Relaxed structures from a DFT study of perovskite SrTiO3 with 1 Hf for Ti in 4 formula units; (110) film at -2% biaxial strain

They can include metastable forms, forms that only their symmetry keeps from distorting, and reference structures, such as a clean host or a free molecule. Many lattices were held, and may come from another functional. Learned potentials proposed many of the starting structures, and made any amorphous part.

A crystal, started in the perovskite structure (1 Hf, 12 O, 4 Sr and 3 Ti atoms), relaxed in PBEsol while clamped as a (110) film:
20
Lattice="4.0202 3.9851 0.0086 3.8629 -3.8629 0 0 0 -7.7258" pbc="T T T"
O 1.73 0.097 -6.032
O 3.966 -1.627 -5.909
Hf 1.934 -1.931 -5.782
Ti 2.008 1.99 -5.76
O 3.934 1.762 -5.647
O 6.172 0.039 -5.549
O 2.093 -1.641 -3.785
Sr 0.034 -0.014 -3.788
Sr 3.95 0.024 -3.791
O 1.876 1.783 -3.84
O 5.929 0.113 -2.148
O 4.003 2.053 -2.051
Ti 1.952 1.933 -1.887
Ti 5.891 1.988 -1.929
O 3.925 -1.892 -1.79
O 1.994 0.058 -1.699
Sr 7.835 0.109 -0.056
O 5.835 1.817 -0.052
O 6.033 -1.634 -0.006
Sr 3.91 0.08 -0.017

A crystal, started in the perovskite structure (1 Hf, 12 O, 4 Sr and 3 Ti atoms), relaxed in r2SCAN+rVV10 while clamped as a (110) film:
20
Lattice="4.017 3.9969 0.0069 3.8667 -3.8667 0 0 0 -7.7334" pbc="T T T"
O 1.745 0.097 -6.005
O 3.966 -1.649 -5.922
Hf 1.936 -1.933 -5.788
Ti 2.008 1.998 -5.779
O 6.151 0.046 -5.58
O 3.932 1.79 -5.643
O 2.102 -1.68 -3.789
Sr 0.028 -0.012 -3.799
Sr 3.948 0.029 -3.799
O 1.869 1.813 -3.841
O 5.925 0.118 -2.12
O 4.001 2.06 -2.057
Ti 1.956 1.943 -1.902
Ti 5.895 2.004 -1.93
O 3.928 -1.894 -1.784
O 1.995 0.059 -1.726
Sr 7.842 0.119 -0.053
O 5.822 1.856 -0.051
O 6.04 -1.658 -0.003
Sr 3.917 0.084 -0.023

A crystal, started in the perovskite structure (1 Hf, 12 O, 4 Sr and 3 Ti atoms), relaxed in LDA while clamped as a (110) film:
20
Lattice="3.9896 3.9431 0.0126 3.8248 -3.8248 0 0 0 -7.6497" pbc="T T T"
O 1.7 0.097 -5.986
O 3.928 -1.598 -5.845
Hf 1.915 -1.912 -5.724
Ti 1.995 1.971 -5.718
O 3.898 1.729 -5.588
O 6.125 0.033 -5.465
Sr 3.926 0.024 -3.755
O 1.859 1.744 -3.796
O 2.066 -1.607 -3.745
Sr 0.042 -0.009 -3.745
O 5.875 0.1 -2.134
O 3.961 2.021 -2.021
Ti 1.958 1.93 -1.885
Ti 5.865 1.986 -1.901
O 3.879 -1.878 -1.771
O 1.966 0.047 -1.662
Sr 7.767 0.11 -0.058
O 5.972 -1.606 0.001
Sr 3.88 0.083 -0.025
O 5.778 1.766 -0.046
